Relaxed structures: amorphous Al56Si26Y18 oxide

A learned potential made each cell by melting and quenching, and set its density. DFT then relaxed only the atoms.

A cell of the glass (Al17O49Si8Y5), relaxed in r2SCAN:
79
Lattice="9.997 0 0 0 9.997 0 0 0 9.997" pbc="T T T"
O 6.395 0.529 0.194
Si 9.96 2.044 0.153
Al 2.237 4.086 0.227
Y 5.354 2.961 0.275
O 3.736 1.448 0.479
O 0.327 7.904 0.492
Y 8.226 9.037 0.532
O 1.313 2.654 0.939
O 4.371 7.618 0.907
O 9.261 0.878 0.956
O 3.575 4.127 1.377
O 7.206 4.286 1.352
O 2.069 9.801 1.606
Al 2.534 1.507 1.741
Al 5.796 0.451 1.868
Al 0.903 8.542 2.035
Al 3.485 8.653 1.953
O 5.696 2.13 2.304
O 7.077 9.416 2.506
O 9.434 4.982 2.705
Si 7.844 4.724 2.804
O 2.254 7.652 2.775
O 4.505 9.72 2.828
O 9.454 8.76 2.888
Al 3.394 4.008 3.125
O 2.664 2.367 3.34
O 7.014 5.975 3.383
Si 8.228 9.427 3.701
O 2.188 5.121 3.85
Al 5.989 2.792 3.88
O 7.617 3.467 3.86
O 4.922 4.275 4.007
O 8.31 0.933 4.199
Al 0.372 4.755 4.151
Al 2.778 6.78 4.19
O 4.475 7.077 4.417
Al 5.764 5.869 4.563
O 1.552 0.214 4.706
O 0.278 3.049 4.667
Al 1.672 1.968 4.856
O 7.652 8.479 4.888
Y 5.397 9.391 5.007
O 5.428 1.662 5.102
Al 8.666 2.292 5.283
O 9.898 5.807 5.434
O 1.932 7.621 5.559
Si 2.107 9.249 5.861
O 3.614 9.613 6.22
O 6.364 6.107 6.268
O 2.564 2.44 6.363
O 7.436 2.881 6.392
O 9.635 1.326 6.466
Al 1.078 6.304 6.557
Al 5.837 2.405 6.668
O 2.347 5.147 6.757
O 4.699 3.922 6.866
Y 7.826 7.802 6.948
O 6.389 9.407 6.956
Si 3.061 3.791 7.135
O 1.331 9.531 7.285
Al 5.624 5.281 7.632
Si 9.967 0.415 7.691
O 0.33 6.991 7.945
O 5.222 1.584 8.108
O 8.838 9.441 8.306
Y 3.051 0.897 8.366
O 4.591 6.361 8.528
Al 5.89 9.918 8.561
O 2.959 3.415 8.731
O 6.507 4.36 8.83
O 4.268 9.101 8.824
O 0.745 1.296 8.869
O 6.51 8.081 9.206
Si 4.895 7.677 9.388
Si 0.225 6.578 9.522
O 9.112 3.257 9.578
O 8.661 6.138 9.641
Al 7.975 4.548 9.788
O 1.31 5.483 9.937

A cell of the glass (Al17O49Si8Y5), relaxed in r2SCAN:
79
Lattice="9.997 0 0 0 9.997 0 0 0 9.997" pbc="T T T"
Y 7.057 3.163 0.449
Al 2.184 6.895 0.446
O 1.216 2.844 0.526
O 6.017 1.173 0.86
O 8.766 1.724 0.859
O 8.587 7.703 1.141
O 4.681 3.523 1.176
Al 9.305 6.186 1.226
Si 4.393 8.779 1.394
Y 7.808 9.609 1.421
Si 0.226 1.984 1.471
O 8.199 4.789 1.542
O 3.389 7.475 1.615
O 1.034 6.592 1.782
O 0.83 0.598 2.026
O 3.691 0.095 2.075
O 5.809 8.494 2.092
Y 4.874 1.986 2.743
O 9.982 3.025 2.782
Al 2.19 0.156 3.018
Al 8.334 3.92 3.041
O 7.063 2.663 3.135
O 2.609 5.008 3.192
Al 2.196 6.851 3.178
Al 1.076 4.24 3.516
O 9.656 5.304 3.692
O 7.765 9.658 3.675
O 2.239 8.579 3.788
O 2.742 1.661 3.854
Y 6.344 8.019 4.173
O 4.892 3.749 4.272
O 4.298 6.751 4.444
O 7.478 4.658 4.476
Al 3.823 5.057 4.592
Al 6.451 3.165 4.906
Si 8.658 5.672 4.975
O 1.82 6.518 5.039
O 1.32 3.569 5.106
O 8.119 7.142 5.06
Si 1.887 2.013 5.209
O 4.619 9.155 5.181
O 0.738 0.928 5.254
O 5.663 1.496 5.291
Al 3.174 7.989 5.255
Y 8.673 0.425 5.419
O 7.813 2.53 6.112
Si 5.44 0.16 6.159
O 3.237 4.769 6.335
O 9.415 5.061 6.265
Al 1.319 5.338 6.314
O 6.904 9.338 6.398
O 2.867 2.087 6.518
O 2.586 8.595 6.816
O 6.235 4.417 6.907
Si 2.971 3.482 7.317
O 9.501 8.983 7.348
Si 7.241 3.232 7.473
O 0.723 6.501 7.554
O 4.783 0.152 7.659
O 4.865 7.206 7.664
Al 1.073 8.193 7.669
O 1.465 3.968 7.814
Al 7.839 8.529 7.816
Al 6.013 5.948 7.935
Al 9.141 5.605 8.049
O 7.69 6.719 7.994
Al 3.827 8.519 8.212
O 6.522 2.147 8.46
O 8.269 4.013 8.476
O 3.847 3.33 8.652
O 7.221 9.445 9.141
Al 5.818 0.511 9.185
O 2.15 8.079 9.163
O 5.569 5.154 9.465
Al 1.267 4.249 9.552
O 0.021 5.478 9.698
O 4.546 9.113 9.802
Si 4.236 4.354 9.89
O 2.789 5.219 9.99

A cell of the glass (Al16O49Si8Y6), relaxed in r2SCAN:
79
Lattice="10.0358 0 0 0 10.0358 0 0 0 10.0358" pbc="T T T"
O 9.781 9.94 0.049
O 8.203 5.817 0.092
Al 5.112 6.44 0.092
Y 3.505 9.814 0.656
Si 7.282 4.657 0.785
O 7.964 1.535 0.93
O 1.857 3.688 0.87
O 5.754 5.054 1.03
O 1.623 6.758 1.039
O 5.197 7.964 1.004
Y 0.066 5.056 1.223
Si 8.909 0.286 1.369
O 4.929 1.346 1.369
O 7.849 9.235 1.865
O 8.171 4.172 2.06
Al 6.264 8.659 2.25
O 2.011 9.024 2.439
O 9.89 0.899 2.531
Al 2.362 3.257 2.488
O 3.961 3.863 2.634
O 9.639 7.11 2.623
Al 1.398 7.403 2.67
O 2.766 1.525 2.92
Al 4.661 1.289 3.133
Al 1.41 0.434 3.179
O 0.902 3.944 3.26
O 5.152 9.572 3.357
O 6.908 7.488 3.482
Si 8.532 7.362 3.794
O 1.995 6.356 3.877
Y 8.974 3.244 4.144
Al 4.47 4.016 4.29
O 5.257 2.355 4.458
O 8.659 5.924 4.619
Al 1.545 4.955 4.815
O 8.95 8.574 4.763
O 1.006 0.565 4.873
O 5.057 5.437 5.078
O 8.298 1.377 5.188
O 2.884 3.746 5.185
Y 5.32 7.922 5.165
Al 9.392 0.061 5.414
O 0.197 4.141 5.739
O 7.464 3.945 5.797
Si 7.971 5.465 6.017
O 2.441 8.609 6.08
Al 1.764 0.119 6.406
Y 6.56 1.976 6.384
O 6.814 6.547 6.397
O 5.396 9.883 6.379
O 1.696 5.967 6.524
Al 3.111 3.098 6.818
O 3.124 1.208 6.852
O 4.14 6.974 6.89
Al 5.217 5.558 6.958
Si 2.561 7.287 6.98
O 0.116 9.981 7.093
O 4.562 3.933 7.408
Al 0.548 4.825 7.398
O 8.849 5.564 7.421
Si 4.474 0.376 7.628
O 1.69 3.383 7.822
O 8.094 1.276 8.282
O 5.29 1.613 8.28
O 8.188 8.269 8.388
Al 7.76 6.63 8.518
O 2.049 7.593 8.511
Al 9.052 9.721 8.495
O 6.028 6.128 8.636
O 3.983 9.344 8.674
O 0.859 5.405 9.11
Al 1.44 2.754 9.477
Si 8.248 2.263 9.563
O 9.705 2.978 9.594
Si 2.081 6.369 9.58
O 2.748 1.618 9.71
O 7.088 3.445 9.655
O 3.564 5.755 9.653
Y 4.629 3.008 10.014

A cell of the glass (Al17O49Si8Y5), relaxed in r2SCAN:
79
Lattice="9.997 0 0 0 9.997 0 0 0 9.997" pbc="T T T"
Al 0.044 2.794 0.061
O 0.188 4.643 0.111
O 1.166 7.088 0.099
O 2.728 4.934 0.303
Al 0.958 8.769 0.577
Si 6.937 2.054 0.731
Al 7.762 9.202 0.701
Si 1.392 5.67 0.844
O 8.545 2.375 0.86
O 9.447 9.488 1.149
O 6.784 0.542 1.189
Al 2.887 1.845 1.188
Al 4.35 4.487 1.153
O 8.169 5.731 1.207
O 1.148 2.089 1.258
Al 5.313 7.47 1.402
O 6.997 7.87 1.497
O 6 2.954 1.715
O 1.989 9.24 1.915
O 3.598 3.19 2.104
O 4.916 5.836 2.111
O 3.872 0.783 2.331
O 1.37 5.819 2.407
Y 9.808 1.047 2.746
Al 7.972 6.636 2.758
O 4.373 8.105 2.838
Si 3.279 9.329 2.907
Al 4.956 2.152 2.992
O 9.386 7.607 3.366
O 8.901 5.19 3.692
Al 5.051 6.548 3.794
Al 0.426 6.116 3.884
O 6.695 6.84 3.927
O 5.974 1.141 3.991
O 8.411 2.262 4.041
O 1.575 1.745 4.28
O 8.408 9.839 4.291
O 2.883 9.362 4.447
O 4.233 3.032 4.61
Si 7.405 1.077 4.677
Al 2.437 3.216 4.708
Al 8.373 3.919 4.708
O 1.386 4.68 4.727
O 6.679 4.004 4.991
Al 9.327 8.393 5.021
O 4.452 5.546 5.121
Al 1.962 0.422 5.445
Si 5.194 4.144 5.44
O 0.572 7.064 5.437
O 0.477 9.683 6.01
O 9.388 3.8 6.16
O 7.18 1.187 6.313
Si 0.878 4.356 6.31
O 2.224 3.384 6.525
O 8.487 8.31 6.62
O 2.816 0.851 6.923
O 5.166 3.734 7.073
Y 8.893 0.444 7.483
Y 5.005 1.151 7.537
Y 0.993 7.508 7.537
O 1.151 5.343 7.553
O 4.964 9.154 7.686
O 3.362 6.975 7.785
O 6.091 6.854 8.031
Al 7.629 7.679 7.992
Y 3.282 4.83 8.103
Al 1.926 0.995 8.45
Si 4.722 7.715 8.351
O 0.391 1.946 8.548
Al 6.28 3.913 8.569
O 8.925 6.726 8.754
O 7.896 4.376 8.857
O 7.763 9.203 8.928
O 1.22 9.417 8.911
O 6.413 2.2 9.131
O 3.233 1.634 9.462
O 5.017 4.548 9.536
Si 8.684 5.456 9.748
O 4.524 7.86 9.951

A cell of the glass (Al18O52Si8Y6), relaxed in r2SCAN:
84
Lattice="10.2128 0 0 0 10.2128 0 0 0 10.2128" pbc="T T T"
Al 2.483 3.531 0.002
O 5.753 0.4 0.165
Si 6.25 1.902 0.362
Al 7.3 5.687 0.52
O 7.883 1.963 0.552
O 4.663 7.934 0.651
Y 1.825 0.553 0.895
O 1.059 2.709 0.96
Si 9.204 8.19 1.141
O 8.264 9.503 1.214
O 8.025 7.049 1.544
O 2.955 4.221 1.612
O 5.681 2.278 1.946
O 6.271 5.142 1.874
O 0.193 8.16 2.205
Al 4.307 8.517 2.292
O 3.724 10.193 2.305
Y 8.382 1.017 2.545
Al 1.512 3.548 2.486
O 0.355 0.822 2.663
Y 4.165 5.643 2.766
O 2.927 7.54 2.831
Al 6.387 3.675 2.857
Al 4.953 1.006 3.015
O 0.249 4.508 3.035
O 5.538 7.507 3.135
Al 7.246 7.003 3.236
O 6.405 0.082 3.268
O 7.934 3.08 3.369
Al 1.396 8.061 3.446
O 2.238 2.56 3.857
O 5.067 4.005 3.934
Al 9.074 4.29 3.994
O 8.117 5.759 4.131
Al 1.22 1.061 4.15
O 7.825 8.239 4.402
O 1.655 9.531 4.502
O 4.469 1.544 4.605
O 3.092 5.15 4.85
O 1.033 6.923 4.825
Al 6.704 9.523 4.799
Al 3.759 3.243 4.888
O 0.171 1.406 5.472
O 7.761 0.415 5.625
O 9.585 3.957 5.646
Si 2.272 6.251 5.679
Y 9.108 7.018 5.778
O 5.18 9.507 5.765
O 3.075 7.682 6.157
Al 1.854 9.151 6.235
Al 4.545 1.003 6.32
Si 9.936 2.614 6.432
O 3.996 2.78 6.66
O 6.095 7.094 6.747
Al 4.749 8.138 6.761
O 2.769 0.333 6.926
O 0.349 8.7 7.027
Si 7.571 0.906 7.137
O 1.73 5.62 7.056
O 6.013 1.293 7.372
O 8.624 2.162 7.402
O 8.36 6.093 7.436
O 6.072 4.605 7.48
O 0.879 2.741 7.577
Si 6.789 5.996 7.758
Al 1.869 1.367 8.142
Al 4.924 3.473 8.079
O 8.085 9.891 8.167
O 4.637 8.665 8.426
Al 9.83 9.341 8.52
Si 2.291 5.423 8.568
O 3.515 4.358 8.824
O 0.526 0.546 9.054
O 2.911 6.812 9.056
O 6.594 6.544 9.336
O 2.805 1.903 9.527
O 1.226 4.695 9.524
O 5.626 2.976 9.603
Y 9.59 3.115 9.607
Si 3.622 8.15 9.605
Y 6.694 8.885 9.744
O 9.534 8.121 9.771
O 2.455 9.122 10.002
O 8.484 4.646 10.202

A cell of the glass (Al17O49Si8Y5), relaxed in r2SCAN:
79
Lattice="9.997 0 0 0 9.997 0 0 0 9.997" pbc="T T T"
Y 1.258 0.079 0.15
O 6.33 6.771 0.409
O 5.587 3.601 0.595
O 3.797 5.357 0.581
O 3.914 1.234 0.721
O 6.703 1.367 0.937
O 9.004 7.224 1.305
O 9.441 0.488 1.404
O 1.79 6.438 1.473
Al 5.222 2.165 1.642
O 8.943 3.168 1.618
Si 7.403 7.09 1.562
Y 4.486 8.956 1.794
Al 7.696 0.245 1.883
Si 3.224 5.809 2.006
O 6.945 8.625 2.052
O 2.123 9.362 2.101
Al 0.336 6.812 2.365
O 7.292 5.726 2.555
Al 9.648 1.691 2.696
O 4.166 6.901 2.719
O 2.981 4.446 2.842
Al 8.609 4.466 2.777
O 5.053 0.677 2.983
O 0.892 2.78 3.122
O 5.384 3.053 3.334
O 9.936 5.42 3.303
O 8.185 0.937 3.539
Si 1.655 9.124 3.664
Si 2.192 3.387 3.769
O 0.742 7.768 3.783
O 0.592 0.312 4.138
Si 4.711 1.758 4.14
O 3.127 2.141 4.171
O 8.107 3.751 4.264
Y 6.111 5.052 4.418
O 3.053 8.883 4.444
O 5.826 8.031 4.927
Al 9.024 0.336 4.987
O 1.867 4.298 5.103
Al 4.119 7.768 5.243
O 4.053 5.933 5.342
O 7.731 6.385 5.378
Y 0.037 5.872 5.532
O 5.146 1.4 5.624
Al 8.135 3.233 5.925
Si 7.108 7.79 5.893
O 8.464 8.862 5.854
O 6.46 3.656 6.218
Si 3.011 4.941 6.156
O 8.937 1.605 6.289
O 1.173 8.749 6.633
Al 5.153 2.673 6.818
O 3.758 3.716 6.846
O 9.145 4.321 6.827
O 1.952 5.817 6.998
O 3.84 8.244 6.99
O 6.652 7.918 7.424
Al 9.573 8.475 7.374
Si 2.456 8.886 7.618
O 9.308 6.804 7.652
Al 9.445 1.439 8.057
O 2.835 0.379 8.196
Al 8.677 5.251 8.293
Al 5.161 7.745 8.301
O 5.487 1.914 8.387
O 4.587 6.12 8.459
O 9.532 9.767 8.509
O 8.322 2.426 8.939
O 7.101 4.647 8.945
O 1.995 8.133 9.021
Al 4.357 0.71 9.112
O 0.73 2.041 9.226
Y 2.136 5.933 9.189
Al 6.708 2.776 9.502
O 0.003 4.817 9.452
O 4.862 9.04 9.485
Al 5.515 5.281 9.781
Al 9.616 3.2 9.975
